Relaxed surfaces of YbSiAl7Ga7As16 (C2)

Miller indices refer to the conventional cell with roughly a = 16.2 Å, b = 11.5 Å, c = 8.1 Å, beta = 90.0°. A slab's termination, or an adsorbate's site, needn't be the most stable one. Unless it was free, the lattice is the bulk crystal's, which may come from another functional.

A (001) slab (14 Al, 32 As, 14 Ga, 2 Si and 2 Yb atoms), relaxed in r2SCAN with the first 32 atoms held:
64
Lattice="9.903 0 0 -3.3534 9.3179 0 0 0 29.4409" pbc="T T F"
As 5.66 8.061 11.513
Al 6.555 5.777 11.633
Ga 3.195 8.131 11.63
Al 3.322 1.173 11.686
As 5.783 1.163 11.655
Ga -0.028 3.533 11.688
As 2.447 3.486 11.695
As -0.881 5.849 11.669
Yb 0.042 0.073 13.71
Ga 6.52 2.389 13.703
As 8.938 2.593 13.715
Al 3.263 4.656 13.71
As 5.7 4.715 13.707
Ga 0.028 6.953 13.717
As 2.494 6.969 13.713
As -0.6 9.297 13.704
Ga 3.321 1.179 15.731
As 5.789 1.16 15.75
Al -0.033 3.531 15.733
As 2.439 3.491 15.724
As -0.877 5.844 15.764
Ga 6.556 5.769 15.789
Al 3.203 8.133 15.786
As 5.656 8.064 15.906
As 2.373 0.026 17.765
As -0.798 2.255 17.759
Al 6.622 2.271 17.755
Ga 3.248 4.64 17.762
As 5.743 4.56 17.767
Al -0.124 7.013 17.768
As 2.327 6.961 17.756
Si 6.489 9.251 17.762
As 2.533 3.602 7.443
As 5.78 1.217 7.451
As -0.817 5.857 7.462
As 5.838 8.301 7.527
Ga 3.459 1.483 8.139
Al 0.225 3.765 8.155
Ga 6.796 6.114 8.178
Al 3.459 8.48 8.19
Al 6.553 2.216 9.566
Ga 3.223 4.59 9.613
Al -0.136 6.918 9.577
As 2.342 6.92 9.649
Si 6.482 9.225 9.614
As 9.056 2.203 9.689
As 5.716 4.55 9.667
As -0.994 9.271 9.702
As 5.715 1.151 19.735
As -0.88 5.788 19.749
As 5.717 8.152 19.687
As 2.402 3.433 19.766
Al 6.538 5.817 19.762
Ga 3.237 8.141 19.751
Al 3.218 1.097 19.923
Ga -0.07 3.419 19.924
Al 3.495 5.007 21.233
Ga 6.795 2.727 21.31
Ga 0.252 7.33 21.318
As 5.789 4.857 21.905
As 2.596 7.123 21.915
As 2.721 0.081 22.049
As -0.862 2.623 22.067
Yb 6.462 9.224 22.166

A (001) slab (14 Al, 32 As, 14 Ga, 2 Si and 2 Yb atoms), relaxed in r2SCAN with the first 32 atoms held:
64
Lattice="9.903 0 0 -3.3534 9.3179 0 0 0 29.599" pbc="T T F"
Yb 0.042 0.073 11.678
Ga 6.52 2.389 11.671
As 8.938 2.593 11.684
Al 3.263 4.656 11.678
As 5.7 4.715 11.675
Ga 0.028 6.953 11.685
As 2.494 6.969 11.681
As -0.6 9.297 11.673
Ga 3.321 1.179 13.7
As 5.789 1.16 13.719
Al -0.033 3.531 13.702
As 2.439 3.491 13.693
As -0.877 5.844 13.733
Ga 6.556 5.769 13.758
Al 3.203 8.133 13.755
As 5.656 8.064 13.875
As 2.373 0.026 15.733
As -0.798 2.255 15.728
Al 6.622 2.271 15.724
Ga 3.248 4.64 15.731
As 5.743 4.56 15.736
Al -0.124 7.013 15.737
As 2.327 6.961 15.725
Si 6.489 9.251 15.731
As 5.654 8.065 17.586
As 5.777 1.167 17.728
Al 6.549 5.781 17.706
As -0.887 5.853 17.742
Ga 3.189 8.135 17.703
Al 3.315 1.177 17.759
Ga -0.034 3.537 17.761
As 2.44 3.49 17.768
As 5.844 4.711 7.422
As 2.46 7.109 7.409
As 2.423 0.136 7.499
As -0.676 2.345 7.515
Al 6.864 2.617 8.113
Ga 3.498 4.991 8.117
Al 0.143 7.339 8.11
Si 0.236 0.338 8.339
As 5.618 8.014 9.4
Al 3.291 1.15 9.609
As 5.756 1.152 9.649
Ga -0.043 3.526 9.629
Al 6.547 5.73 9.554
Ga 3.145 8.119 9.562
As 2.432 3.472 9.687
As -0.892 5.837 9.661
As 5.694 4.655 19.726
As 2.429 6.951 19.735
As -0.752 9.316 19.748
Ga 6.557 2.341 19.821
As 8.996 2.455 19.756
Al 3.24 4.635 19.838
Ga -0.037 6.977 19.831
Yb 6.424 9.149 20.134
Ga 3.626 1.522 21.308
Al 0.183 3.943 21.294
Ga 6.676 6.038 21.493
Al 3.383 8.338 21.502
As 2.524 3.617 21.949
As 5.939 1.301 21.994
As -0.815 6.041 21.999
As 5.504 7.86 22.509

A (100) slab (14 Al, 32 As, 14 Ga, 2 Si and 2 Yb atoms), relaxed in r2SCAN with the first 32 atoms held:
64
Lattice="8.1043 0 0 0 11.3895 0 0 0 29.7487" pbc="T T F"
Si 4.052 0.09 11.754
As 2.196 1.54 11.754
As 5.908 1.54 11.755
Al 0 5.704 11.754
Ga 4.052 5.726 11.754
As 2.015 7.131 11.751
As 6.09 7.131 11.757
Yb 0 11.306 11.754
As 8.099 4.254 13.714
As 4.053 10.004 13.693
Ga 2.078 2.9 13.81
Al 6.026 2.894 13.801
As 4.056 4.356 13.842
Ga 2.02 8.516 13.803
Al 6.078 8.52 13.803
As 8.096 9.823 14.027
Al 4.055 0.029 15.733
Ga 8.094 5.685 15.722
As 2.051 1.418 15.788
As 6.06 1.416 15.778
As 2.036 7.111 15.832
As 6.046 7.112 15.823
Al 4.042 5.723 15.878
Ga 0.003 11.38 15.888
As 0 4.129 17.583
Al 2.018 2.825 17.807
Ga 6.077 2.821 17.807
Al 2.071 8.589 17.809
Ga 6.019 8.595 17.8
As 4.041 10.051 17.768
As 4.044 4.309 17.918
As 8.102 9.949 17.896
As 2.025 1.604 7.528
As 6.074 1.623 7.517
As 2.055 7.252 7.504
As 6.068 7.267 7.492
Ga 8.094 0.411 8.142
Al 4.065 6.094 8.142
Al 4.054 0.484 8.218
Ga 0.004 6.121 8.21
As 0.003 9.81 9.428
Al 2.07 2.85 9.646
Ga 6.027 2.867 9.645
Al 2.034 8.489 9.639
Ga 6.068 8.49 9.648
As 4.045 4.308 9.739
As 0.002 4.235 9.766
As 4.048 10.011 9.822
As 2.003 1.387 19.81
As 6.086 1.389 19.821
As 2.143 7.146 19.819
As 5.961 7.138 19.82
Ga 4.047 0.006 19.873
Si 4.051 5.735 19.876
Al 8.096 11.331 19.945
Yb 0.005 5.398 20.113
Ga 2.117 9 21.386
Al 6 8.996 21.369
Ga 1.956 3.126 21.51
Al 6.098 3.113 21.531
As 4.034 4.478 21.908
As 0.002 10.035 22.035
As 4.058 10.259 22.083
As 8.084 3.954 22.58

A (221) slab (21 Al, 48 As, 21 Ga, 3 Si and 3 Yb atoms), relaxed in r2SCAN with the first 32 atoms held:
96
Lattice="9.903 0 0 -3.341 18.6917 0 0 0 25.5669" pbc="T T F"
As 5.666 5.917 11.66
As 2.409 17.442 11.739
Ga 6.562 1.067 11.802
Ga 0.034 3.454 11.796
As 2.5 3.466 11.809
Ga 3.202 5.851 11.779
Si 6.501 8.117 11.764
As -0.968 8.161 11.846
Ga -0.02 10.498 11.833
As 2.448 10.473 11.826
As -0.894 15.147 11.823
Ga -0.087 17.487 11.806
As 9.032 1.127 11.855
Ga 3.179 12.86 11.872
Ga 6.534 15.176 11.86
As 5.597 12.95 12.055
As -0.594 4.633 13.822
As 2.436 6.999 13.829
Al 3.281 9.287 13.788
As 5.764 9.276 13.776
As -0.902 11.656 13.834
Al -0.078 13.983 13.841
Al 3.214 16.342 13.779
As -1.007 18.647 13.816
As 5.662 2.109 13.85
Al 3.209 2.248 13.85
Yb 6.598 4.675 13.907
Al -0.026 6.978 13.853
Al 6.529 11.668 13.874
As 2.359 14.015 13.891
As 5.681 16.346 13.859
Al 6.444 18.663 13.867
As 5.532 13.298 7.098
As 5.78 5.689 7.516
As 9.107 1.023 7.631
As 2.503 3.373 7.627
As -0.766 8.047 7.603
As 2.683 10.389 7.582
As 2.428 17.395 7.58
As -0.973 15.077 7.66
Ga 3.429 12.653 8.159
Ga 6.777 0.805 8.305
Ga 0.178 3.149 8.298
Ga 3.464 5.505 8.285
Ga 6.803 7.769 8.268
Ga 0.351 10.147 8.269
Si 6.658 14.902 8.301
Ga 0.101 17.186 8.285
Yb 6.446 12.004 9.53
Al 3.263 2.34 9.739
Al 6.529 4.698 9.654
Al -0.13 7.018 9.744
Al 3.196 16.34 9.674
As 2.402 0.026 9.835
Al 9.839 0.027 9.766
As 5.721 2.358 9.849
As 8.998 4.676 9.837
As 2.335 7.045 9.804
Al 3.262 9.341 9.766
As -0.733 11.646 9.792
Al -0.094 14.007 9.764
As 2.375 14.04 9.83
As 5.683 16.369 9.847
As 5.739 9.286 9.862
Si 6.51 1.025 15.783
As -0.937 8.164 15.82
As 2.396 10.51 15.756
As -0.92 15.154 15.841
Ga -0.094 17.511 15.833
As 2.395 17.489 15.793
As 8.947 1.131 15.876
Ga -0.054 3.487 15.924
As 2.424 3.476 15.866
Ga -0.089 10.504 15.893
As 5.647 12.867 15.88
Ga 3.139 5.863 15.978
Ga 6.497 8.169 15.965
Ga 3.161 12.889 15.983
Ga 6.489 15.22 15.962
As 5.581 5.902 16.199
Al 3.525 1.915 17.322
Al 6.811 4.293 17.417
Al 0.104 6.677 17.41
Al 3.391 9.017 17.367
Al 6.698 11.347 17.402
Al 0.123 13.58 17.416
Al -3.138 18.249 17.44
As 5.905 2.031 17.847
As 5.714 9.242 18.035
As -0.88 11.464 18.02
As -0.791 18.538 17.996
As -0.778 4.509 18.054
As 2.396 6.914 18.089
As 2.376 13.642 18.145
As 5.975 16.159 18.157
Yb 3.17 16.327 18.241

A (22-1) slab (21 Al, 48 As, 21 Ga, 3 Si and 3 Yb atoms), relaxed in r2SCAN with the first 32 atoms held:
96
Lattice="9.903 0 0 3.3658 18.7004 0 0 0 25.5617" pbc="T T F"
As 5.756 1.237 11.731
As 9.028 12.777 11.658
Ga 3.26 1.202 11.803
As 2.451 3.541 11.823
Al 3.334 8.198 11.829
As 5.796 8.23 11.835
As 2.392 10.528 11.84
Si 9.861 10.576 11.762
Al 6.575 12.847 11.778
Ga 3.4 15.229 11.787
As 5.866 15.224 11.803
Al 9.927 17.621 11.807
Al 9.882 3.513 11.854
Ga 6.532 5.843 11.877
As 12.394 17.554 11.851
As 8.95 5.731 12.047
As 2.34 0.049 13.818
Ga 6.569 2.349 13.765
As 9.039 2.333 13.843
Al 3.276 4.707 13.838
As 2.459 7.037 13.828
Al 6.641 9.416 13.791
As 9.123 9.421 13.775
As 5.807 11.708 13.829
As 2.772 14.071 13.825
Ga 6.567 16.45 13.849
As 9.032 16.586 13.847
Al 9.791 0.013 13.857
As 5.713 4.68 13.891
Ga 9.887 7.019 13.873
Ga 3.34 11.715 13.854
Yb 9.963 14.019 13.904
As 8.886 5.397 7.111
As 9.145 13.014 7.5
As 5.769 1.303 7.584
As 6.051 8.328 7.569
As 2.586 10.64 7.603
As 5.869 15.325 7.629
As 12.475 17.688 7.615
As 2.371 3.642 7.666
Al 6.768 6.041 8.121
Ga 3.717 8.543 8.247
Al 3.444 1.527 8.294
Si 10.008 3.792 8.308
Al 10.157 10.93 8.269
Ga 6.826 13.185 8.265
Al 3.54 15.557 8.284
Ga 10.143 17.893 8.283
Yb 9.816 6.686 9.529
Ga 9.897 14.004 9.642
Al 6.541 2.353 9.673
Al 3.229 11.669 9.734
Al 6.625 16.358 9.734
As 9.028 2.317 9.849
Ga 3.278 4.688 9.78
As 5.748 4.666 9.822
As 2.635 7.058 9.79
Ga 6.616 9.356 9.773
As 5.698 11.663 9.807
As 12.368 14.018 9.813
As 9.088 16.348 9.846
As 5.773 18.676 9.822
Ga 13.207 18.661 9.768
As 9.1 9.41 9.852
As 5.751 8.176 15.743
Al 3.26 1.173 15.837
As 5.742 1.194 15.784
As 2.43 3.523 15.821
As 2.42 10.52 15.817
Si 9.88 17.668 15.779
Ga 9.843 3.465 15.943
As 8.993 5.809 15.873
Ga 3.268 8.185 15.887
Al 3.315 15.209 15.921
As 5.783 15.221 15.873
As 12.314 17.557 15.862
Al 6.511 5.805 15.98
Al 9.856 10.516 15.963
Ga 6.501 12.841 15.981
As 8.943 12.777 16.179
Al 6.909 16.782 17.302
Ga 0.202 0.44 17.436
Ga 3.464 5.101 17.4
Al 10.063 7.337 17.371
Ga 6.748 9.672 17.353
Al 3.476 12.01 17.389
Ga 10.171 14.396 17.392
As 9.284 16.663 17.847
As 2.558 0.147 17.981
As 2.483 7.226 18.018
As 9.07 9.433 18.017
As 2.579 14.175 18.033
As 5.72 5.037 18.126
As 5.765 11.78 18.091
Yb 6.526 2.358 18.225
As 9.34 2.545 18.154
